Relaxed structures from a DFT study of interstitial B in SiO2 (P3221)

They can include metastable forms and reference structures, such as a clean host or a free molecule. Learned potentials proposed many of the starting structures, and made any amorphous part.

A periodic cell (BO96Si48, charge +3), relaxed in r2SCAN:
145
Lattice="-12.2978 4.2601 0 -2.4596 -12.7802 0 7.3787 4.2601 10.8319" pbc="T T T"
Si -6.149 -10.526 0.011
Si -8.529 -6.314 0.019
Si -3.555 -6.23 0.007
Si -11.139 -2.045 0.039
Si -1.123 -1.951 0.026
Si -8.542 2.23 0.034
Si -13.285 -6.346 0.058
O -9.591 -2.102 0.394
O -7.049 -5.977 0.535
O -4.667 -10.227 0.59
O -4.615 -1.771 0.643
O -11.853 -6.118 0.689
O -2.151 -5.951 0.73
O -7.098 2.518 0.682
O -11.967 2.565 0.677
O -4.625 -6.85 1.026
O -2.188 -10.663 1.068
O -7.102 -2.549 1.083
O -12.057 -2.507 1.242
O -2.125 -2.499 1.16
O -9.563 1.715 1.182
O -4.638 1.763 1.216
O -9.429 -6.736 1.282
Si -6.066 -6.55 1.7
Si -8.573 -2.348 1.68
Si -3.667 -10.683 1.761
Si -3.587 -2.253 1.79
Si -6.103 1.999 1.846
Si -10.885 -6.562 1.941
Si -1.214 -6.487 1.933
Si -11.002 2.013 1.855
O -6.668 -7.914 2.307
O -1.597 0.646 2.344
O -9.068 -3.678 2.432
O -4.07 -3.656 2.424
O -11.416 -7.946 2.548
O -1.721 -7.91 2.473
O 0.663 -3.586 2.503
O -6.646 0.61 2.456
O -8.63 -1.099 2.701
O -5.92 -5.47 2.882
O -3.504 -1.11 2.936
O -3.633 -9.633 2.98
O -10.928 -5.397 3.046
O 1.428 -1.147 3.029
O -6.026 3.103 3.029
O -1.123 -5.396 3.098
Si -7.542 -8.476 3.545
Si -5.033 -4.302 3.541
Si -7.689 -0.045 3.49
Si -2.554 0.053 3.516
Si -2.658 -8.531 3.646
Si -9.983 -4.229 3.652
Si -0.213 -4.208 3.715
Si -9.915 4.219 3.704
O -6.034 -3.17 4.109
O -3.471 1.234 4.137
O -8.465 -7.325 4.198
O -8.621 1.072 4.187
O -3.576 -7.36 4.254
O -10.893 -3.048 4.263
O 1.445 1.115 4.313
O -1.192 -3.119 4.413
O -6.849 -0.75 4.685
O -1.638 -0.53 4.716
O -4.077 3.75 4.697
O -1.726 -9.18 4.789
O -9.033 -4.824 4.813
O -4.148 -4.849 4.78
O 0.775 -4.815 4.839
O -8.989 3.569 4.868
Si -6.217 -2.096 5.273
Si -3.499 2.371 5.273
Si -8.516 -6.238 5.397
Si -3.597 -6.233 5.408
Si -8.617 2.104 5.422
Si 1.328 2.255 5.449
Si 1.294 -6.212 5.451
Si -1.203 -1.887 5.455
O -7.041 -6.034 6.016
O -2.124 -6 6.013
O -4.79 -1.721 5.985
O -2.062 2.574 5.966
O -9.545 -1.693 6.113
O 0.242 -1.695 6.121
O -7.141 2.078 6.131
O 2.776 2.555 6.085
O -7.123 -2.686 6.471
O -4.49 1.868 6.485
O -4.563 -6.722 6.607
O 0.31 -6.75 6.611
O 2.674 -2.619 6.587
O 0.327 1.726 6.623
O -7.05 6.016 6.56
O -2.273 -2.145 6.695
Si -3.801 -2.206 7.125
Si -5.92 2.102 7.123
Si -6.043 -6.505 7.185
Si -1.173 -6.536 7.207
Si -8.517 -2.31 7.174
Si 1.238 -2.288 7.246
Si 3.791 2 7.215
Si -1.132 2.075 7.182
O -1.715 -7.926 7.815
O 3.256 0.592 7.802
O -1.823 0.721 7.846
O 3.217 -7.836 7.949
O 0.66 -3.651 7.869
O -4.172 -3.518 7.93
O -4.076 4.888 7.854
O -5.999 0.634 8.112
O -6.03 3.223 8.249
O -6.018 -5.375 8.346
O -8.154 -1.114 8.269
O -1.183 -5.439 8.396
O 1.39 -1.184 8.41
O -3.943 -0.89 8.359
O -1.119 3.125 8.392
O 3.876 3.077 8.416
Si -5.072 -4.301 9.046
Si -0.249 -4.299 9.034
Si -7.352 0.002 8.996
B -4.97 0.008 9.008
Si -2.598 0.005 8.998
Si 2.34 -0.014 8.982
Si -5.069 4.324 8.976
Si -0.148 4.263 9.021
Si 2.278 -8.52 9.078
O 1.413 1.122 9.64
O 1.297 -7.408 9.704
O -6.017 -3.17 9.735
O -1.196 -3.161 9.692
O 4.129 -3.136 9.699
O -3.937 0.897 9.651
O -5.946 5.45 9.681
O -1.088 5.382 9.696
O -6.007 -0.611 9.911
O -1.812 -0.713 10.14
O 3.323 -0.646 10.108
O -4.197 3.515 10.09
O -4.135 -4.905 10.194
O 0.706 -4.891 10.187
O 0.797 3.626 10.161
O 5.716 3.687 10.228
Si 1.326 2.245 10.798

A periodic cell (BO96Si48, charge +1), relaxed in r2SCAN:
145
Lattice="-12.2978 4.2601 0 -2.4596 -12.7802 0 7.3787 4.2601 10.8319" pbc="T T T"
Si -8.542 -6.195 0.045
Si -1.283 -2.064 0.016
Si -6.047 -1.993 0.006
O -12.099 2.739 0.408
O -9.575 -1.764 0.527
O -4.647 -10.296 0.612
O -7.067 -5.98 0.66
O -2.149 -5.995 0.672
O -12.007 -5.914 0.661
O -4.609 -1.838 0.708
O -7.103 2.517 0.673
O -9.625 1.788 0.954
O -2.16 -10.995 1.134
O -7.111 -2.484 1.126
O -4.652 1.703 1.137
O -9.537 -6.655 1.231
O -4.605 -6.744 1.152
O -11.989 -2.514 1.163
O -2.121 -2.679 1.262
Si -11.092 2.134 1.512
Si -8.597 -2.277 1.697
Si -3.622 -10.759 1.774
Si -6.058 -6.516 1.805
Si -1.13 -6.489 1.832
Si -11.014 -6.422 1.829
Si -6.079 2.029 1.809
O 0.475 -3.497 1.95
Si -3.588 -2.329 1.863
O -6.572 -7.917 2.416
O -11.546 -7.84 2.392
O -9.133 -3.613 2.405
O -1.667 0.638 2.431
O -1.664 -7.852 2.493
O -4.127 -3.686 2.535
O -6.695 0.716 2.545
O 1.341 -1.143 2.791
O -3.562 -9.622 2.919
O -8.554 -1.124 2.855
O -6.001 -5.443 3.011
O -0.945 -5.378 3.016
O -10.959 -5.345 3.046
O -3.512 -1.155 2.974
O -5.968 3.124 2.974
Si -0.203 -3.987 3.32
Si -10.042 4.251 3.481
Si -7.476 -8.522 3.606
Si -2.619 -8.514 3.613
Si -7.571 -0.097 3.578
Si -2.617 0.037 3.586
Si -9.927 -4.26 3.658
Si -5.078 -4.306 3.678
O -1.18 -2.979 4.099
O 1.318 1.067 4.21
O -3.578 1.175 4.202
O -8.438 -7.42 4.266
O -3.548 -7.388 4.291
O 1.103 -4.024 4.298
O -6.032 -3.15 4.281
O -8.8 0.899 4.333
O -10.671 -3.13 4.552
O -9.074 3.542 4.587
O -1.688 -9.191 4.747
O -8.878 -4.912 4.691
B -9.973 0.024 4.716
O -6.723 -0.688 4.784
O -1.696 -0.517 4.796
O -4.083 3.662 4.779
O -4.159 -4.906 4.862
Si -8.442 -6.283 5.405
Si -1.223 -1.948 5.353
Si 1.299 2.202 5.364
Si -8.622 2.27 5.412
Si -3.601 2.259 5.404
Si -3.585 -6.286 5.472
Si -6.162 -2.062 5.46
O -9.639 -0.945 5.547
O -7.112 2.347 5.895
O 2.79 2.415 5.943
Si 1.889 -6.62 5.97
O -6.987 -6.048 6.047
O 0.224 -1.763 6.045
O -2.1 -6.04 6.054
O -4.736 -1.706 6.11
O -2.148 2.466 6.064
O -2.244 -2.516 6.457
O -4.644 1.748 6.536
O 0.431 -6.444 6.632
O -7.19 -2.616 6.57
O 2.668 -2.447 6.562
O 0.331 1.698 6.551
O -7.029 6.066 6.562
O -4.55 -6.812 6.659
Si -6.115 1.957 7.147
Si -6.029 -6.551 7.249
Si -1.071 -6.441 7.23
Si -3.657 -2.257 7.185
Si 1.205 -2.196 7.246
Si -1.112 1.992 7.212
Si 3.785 2.025 7.153
Si -8.577 -2.542 7.41
O -4.175 -3.654 7.783
O -6.669 0.594 7.795
O -1.482 -7.879 7.851
O 0.742 -3.574 7.921
O -1.652 0.638 7.894
O 3.296 0.656 7.856
O -4.173 4.865 7.858
O -6.12 3.145 8.242
O 3.783 3.247 8.211
O 3.776 -5.456 8.345
O -8.724 -3.85 8.347
O -0.957 3.152 8.326
O -5.978 -5.434 8.415
O -1.141 -5.336 8.411
O -3.494 -1.179 8.373
O 1.349 -1.05 8.354
Si -5.051 -4.252 8.997
Si -7.582 -0.037 8.98
Si -2.611 0 9.022
Si 2.343 0.04 9.011
Si -5.171 4.247 8.963
Si -0.014 4.286 8.977
Si 2.23 -8.569 9.131
Si -0.202 -4.209 9.077
O 1.328 -7.307 9.583
O -3.621 1.109 9.615
O 1.411 1.183 9.65
O -6.1 5.391 9.634
O -0.963 5.445 9.577
O -5.949 -3.097 9.668
O -1.131 -3.062 9.719
O 3.832 -3.124 9.655
O -4.043 -4.821 10.122
O -6.612 -0.62 10.13
O -4.269 3.583 10.123
O 0.723 -4.849 10.238
O -1.685 -0.555 10.226
O 3.265 -0.622 10.157
O 0.862 3.675 10.2
O 5.217 3.471 10.439
Si -1.119 6.551 10.735
Si 1.265 -6.253 10.815
Si -6.062 -1.969 10.815
Si 3.784 -2 10.823
Si -3.682 2.234 10.769

A periodic cell (BO96Si48, charge -1), relaxed in r2SCAN:
145
Lattice="-12.2978 4.2601 0 -2.4596 -12.7802 0 7.3787 4.2601 10.8319" pbc="T T T"
Si -6.026 -10.516 0.017
Si -13.44 -6.272 0.013
Si -8.538 -6.283 0
Si -3.613 -6.288 0.007
Si -6.017 -2.051 0.006
Si -10.996 -1.896 0.172
O -9.365 -2.103 0.465
O -11.905 2.648 0.536
O -6.905 2.6 0.516
O -4.563 -10.261 0.642
O -11.973 -6.046 0.629
O -7.073 -6.026 0.634
O -4.516 -1.812 0.56
O -2.172 -6.054 0.679
O -2.13 -11.005 1.207
O -9.519 -6.775 1.193
O -4.626 -6.788 1.161
O -12.065 -2.642 1.216
O -6.92 -2.571 1.24
O -2.046 -2.457 1.181
O -10.915 -0.465 1.235
O -4.542 1.766 1.21
O -9.377 2.217 1.193
Si -8.446 -2.354 1.742
Si -3.604 -10.809 1.826
Si -1.211 -6.659 1.848
Si -10.979 -6.489 1.818
Si -6.072 -6.505 1.805
Si -3.54 -2.272 1.768
Si -6.033 2.05 1.763
Si -10.906 2.175 1.755
B -11.384 0.32 2.18
O -1.792 -8.072 2.392
O -4.059 -3.659 2.411
O -1.7 0.571 2.391
O -6.643 0.685 2.361
O -6.6 -7.875 2.466
O -11.503 -7.829 2.532
O -8.931 -3.678 2.529
O -8.47 -1.138 2.82
O -10.925 -5.334 2.94
O -3.571 -1.15 2.936
O 1.276 -0.981 2.948
O -6.015 3.149 2.948
O -5.973 -5.372 2.952
O -3.603 -9.774 3.07
O -1.283 -5.666 3.142
Si -7.58 0.014 3.495
Si -2.673 -8.584 3.642
Si -7.536 -8.505 3.618
Si -9.976 -4.228 3.618
Si -5.003 -4.248 3.586
Si -2.611 -0.027 3.587
Si -10.03 4.326 3.645
Si -0.3 -4.462 3.662
O -8.573 1.114 4.144
O -3.599 -7.412 4.247
O -1.207 -3.227 4.249
O -10.917 -3.072 4.231
O -5.915 -3.087 4.235
O -8.463 -7.364 4.28
O -3.519 1.121 4.267
O 1.342 1.19 4.328
O -4.077 -4.887 4.747
O -1.656 -0.673 4.714
O -6.646 -0.597 4.666
O -1.728 -9.113 4.847
O -9.124 -4.869 4.83
O -9.118 3.619 4.78
O -4.137 3.627 4.758
O 0.577 -4.945 4.964
Si -8.59 2.204 5.341
Si -3.603 -6.281 5.404
Si -8.544 -6.238 5.438
Si -1.197 -2.072 5.377
Si -6.071 -1.936 5.356
Si -3.615 2.252 5.421
Si 1.254 -6.307 5.473
Si 1.26 2.29 5.501
O -7.099 2.381 5.918
O -7.08 -5.931 6.038
O 0.271 -1.858 6.017
O -4.641 -1.586 6.019
O -2.147 -6.107 6.077
O -9.577 -1.746 6.074
O -2.172 2.514 6.086
O 2.737 2.52 6.106
O 2.744 -2.567 6.534
O -7.088 -2.456 6.505
O 0.311 -6.929 6.635
O -4.631 -6.734 6.565
O -2.216 -2.46 6.57
O -4.642 1.776 6.573
O -7.075 6.022 6.604
O 0.263 1.779 6.667
Si -6.094 -6.492 7.193
Si -8.531 -2.252 7.195
Si 1.29 -2.308 7.185
Si -3.675 -2.162 7.189
Si -6.129 2.007 7.157
Si 3.762 2.003 7.242
Si -1.147 -6.597 7.25
Si -1.215 2.017 7.295
O -4.303 -3.557 7.703
O -4.224 4.904 7.742
O -9.042 -3.644 7.834
O -1.69 -7.942 7.941
O 0.796 -3.67 7.884
O -6.607 0.634 7.856
O 3.254 0.611 7.869
O -1.783 0.665 7.939
O -6.187 3.226 8.21
O 1.379 -1.158 8.32
O -6.001 -5.42 8.399
O -1.053 -5.442 8.378
O 3.849 -5.415 8.375
O -3.598 -1.132 8.418
O 3.83 3.127 8.398
O -1.145 3.155 8.436
Si -5.116 4.223 8.913
Si 2.327 -8.513 9.012
Si -0.141 -4.292 9.041
Si -5.066 -4.228 8.954
Si -7.516 -0.01 9.024
Si 2.307 -0.033 9.007
Si -2.708 0.036 9.132
Si -0.175 4.242 9.109
O 1.407 -7.367 9.677
O -6.01 -3.158 9.705
O -1.088 -3.167 9.691
O 3.831 -3.146 9.675
O 1.369 1.107 9.655
O -5.95 5.376 9.693
O -4.147 3.409 9.846
O -1.07 5.407 9.771
O -3.655 1.058 9.871
O -3.934 -4.782 9.963
O 0.808 -4.885 10.208
O -1.677 -0.667 10.173
O 3.23 -0.657 10.178
O -6.588 -0.646 10.177
O 0.775 3.588 10.244
O 5.727 3.642 10.154
Si 6.31 2.286 10.804
Si -1.028 6.677 10.771
